Relaxed structures: monolayer antimonene on Bi(01-12)

The learned potential PET-MAD placed the sheet on the contact. DFT then relaxed the sheet and the contact's outer planes.

The sheet on a slab of the contact (Bi48Sb24), relaxed in r2SCAN+rVV10:
72
Lattice="-2.0353 10.5758 0 -16.2825 0 0 0 0 25.4533" pbc="T T F"
Bi -13.6 0.044 6.986
Bi -0.305 0.432 7.011
Bi -3.678 1.366 6.986
Bi -6.665 1.754 7.011
Bi -10.038 2.688 6.986
Bi -13.025 3.076 7.011
Bi -16.398 4.01 6.986
Bi -3.103 4.397 7.011
Bi -6.476 5.332 6.986
Bi -9.463 5.72 7.011
Bi -12.837 6.654 6.986
Bi -15.824 7.042 7.011
Bi -2.914 7.976 6.986
Bi -5.902 8.364 7.011
Bi -9.275 9.298 6.986
Bi -12.262 9.685 7.011
Bi -3.333 0.877 10.14
Bi -9.693 2.199 10.14
Bi -16.053 3.521 10.14
Bi -6.131 4.843 10.14
Bi -12.491 6.165 10.14
Bi -2.569 7.487 10.14
Bi -8.93 8.809 10.14
Bi -15.29 10.131 10.14
Bi -0.345 0.489 10.174
Bi -6.706 1.811 10.174
Bi -13.066 3.133 10.174
Bi -3.144 4.455 10.174
Bi -9.504 5.777 10.174
Bi -15.864 7.099 10.174
Bi -5.942 8.421 10.174
Bi -12.303 9.743 10.174
Bi -12.727 6.499 13.247
Bi -0.208 0.242 13.342
Bi -3.584 1.262 13.269
Bi -6.572 1.55 13.35
Bi -9.916 2.527 13.257
Bi -16.305 3.897 13.279
Bi -3.015 4.218 13.341
Bi -6.371 5.23 13.285
Bi -15.718 6.838 13.347
Bi -2.817 7.871 13.273
Bi -5.808 8.189 13.341
Bi -9.151 9.167 13.282
Bi -15.533 10.486 13.262
Bi -12.908 2.854 13.356
Bi -9.361 5.481 13.359
Bi -12.144 9.448 13.361
Sb -8.889 0.183 16.623
Sb -8.845 7.205 16.631
Sb -4.75 0.105 16.742
Sb -10.939 3.7 16.735
Sb -6.801 3.662 16.688
Sb -12.935 0.122 16.791
Sb -14.953 3.664 16.753
Sb -4.765 7.15 16.829
Sb -17.041 7.196 16.787
Sb -12.963 7.169 16.788
Sb -0.763 0.114 16.877
Sb -2.774 3.626 16.874
Sb -10.863 1.337 18.346
Sb -6.841 1.291 18.293
Sb -8.846 4.866 18.289
Sb -10.863 8.412 18.267
Sb -14.959 1.328 18.403
Sb -16.976 4.841 18.403
Sb -12.941 4.831 18.433
Sb -4.846 4.795 18.45
Sb -14.99 8.349 18.418
Sb -6.862 8.329 18.369
Sb -2.813 1.272 18.498
Sb -2.764 8.335 18.491

The sheet on a slab of the contact (Bi64Sb24), relaxed in r2SCAN+rVV10:
88
Lattice="-2.0353 10.5758 0 -16.2825 0 0 0 0 28.8468" pbc="T T F"
Bi -0.65 0.921 6.87
Bi -7.01 2.243 6.87
Bi -13.37 3.565 6.87
Bi -3.448 4.887 6.87
Bi -9.809 6.209 6.87
Bi -16.169 7.531 6.87
Bi -6.247 8.853 6.87
Bi -12.607 10.175 6.87
Bi -3.637 1.308 7.282
Bi -9.997 2.63 7.282
Bi -16.358 3.952 7.282
Bi -6.436 5.274 7.282
Bi -12.796 6.596 7.282
Bi -2.874 7.918 7.282
Bi -9.234 9.24 7.282
Bi -15.594 10.562 7.282
Bi -0.305 0.432 9.91
Bi -6.665 1.754 9.91
Bi -13.025 3.076 9.91
Bi -3.103 4.397 9.91
Bi -9.463 5.72 9.91
Bi -15.824 7.042 9.91
Bi -5.902 8.364 9.91
Bi -12.262 9.685 9.91
Bi -13.6 0.044 10.297
Bi -3.678 1.366 10.297
Bi -10.038 2.688 10.297
Bi -16.398 4.01 10.297
Bi -6.476 5.332 10.297
Bi -12.837 6.654 10.297
Bi -2.914 7.976 10.297
Bi -9.275 9.298 10.297
Bi -0.345 0.489 13.432
Bi -6.706 1.811 13.432
Bi -13.066 3.133 13.432
Bi -3.144 4.455 13.432
Bi -9.504 5.777 13.432
Bi -15.864 7.099 13.432
Bi -5.942 8.421 13.432
Bi -12.303 9.743 13.432
Bi -3.333 0.877 13.774
Bi -9.693 2.199 13.774
Bi -16.053 3.521 13.774
Bi -6.131 4.843 13.774
Bi -12.491 6.165 13.774
Bi -2.569 7.487 13.774
Bi -8.93 8.809 13.774
Bi -15.29 10.131 13.774
Bi -0.154 0.236 16.465
Bi -6.513 1.499 16.49
Bi -12.878 2.818 16.472
Bi -2.948 4.2 16.48
Bi -9.312 5.462 16.493
Bi -15.69 6.811 16.458
Bi -5.754 8.131 16.487
Bi -12.111 9.422 16.49
Bi -3.49 1.234 16.837
Bi -9.857 2.476 16.811
Bi -16.209 3.841 16.815
Bi -6.284 5.152 16.841
Bi -12.682 6.447 16.821
Bi -2.731 7.847 16.819
Bi -9.08 9.088 16.825
Bi -15.462 10.421 16.824
Sb -1.479 2.846 19.945
Sb -3.518 6.331 19.937
Sb -15.677 6.42 19.943
Sb -17.735 9.94 19.926
Sb -5.549 9.881 19.928
Sb -13.622 2.927 19.989
Sb -5.569 2.895 19.981
Sb -13.565 10.006 20.016
Sb -11.5 6.446 20.147
Sb -7.627 6.45 20.104
Sb -9.663 9.973 20.235
Sb -9.574 2.912 20.29
Sb -1.476 7.566 21.524
Sb -13.668 0.545 21.565
Sb -1.475 0.487 21.558
Sb -5.444 0.564 21.64
Sb -3.493 4.009 21.608
Sb -15.727 4.059 21.558
Sb -13.669 7.623 21.593
Sb -5.482 7.567 21.616
Sb -11.703 4.102 21.77
Sb -7.454 4.125 21.764
Sb -9.655 0.551 21.89
Sb -9.546 7.635 21.876
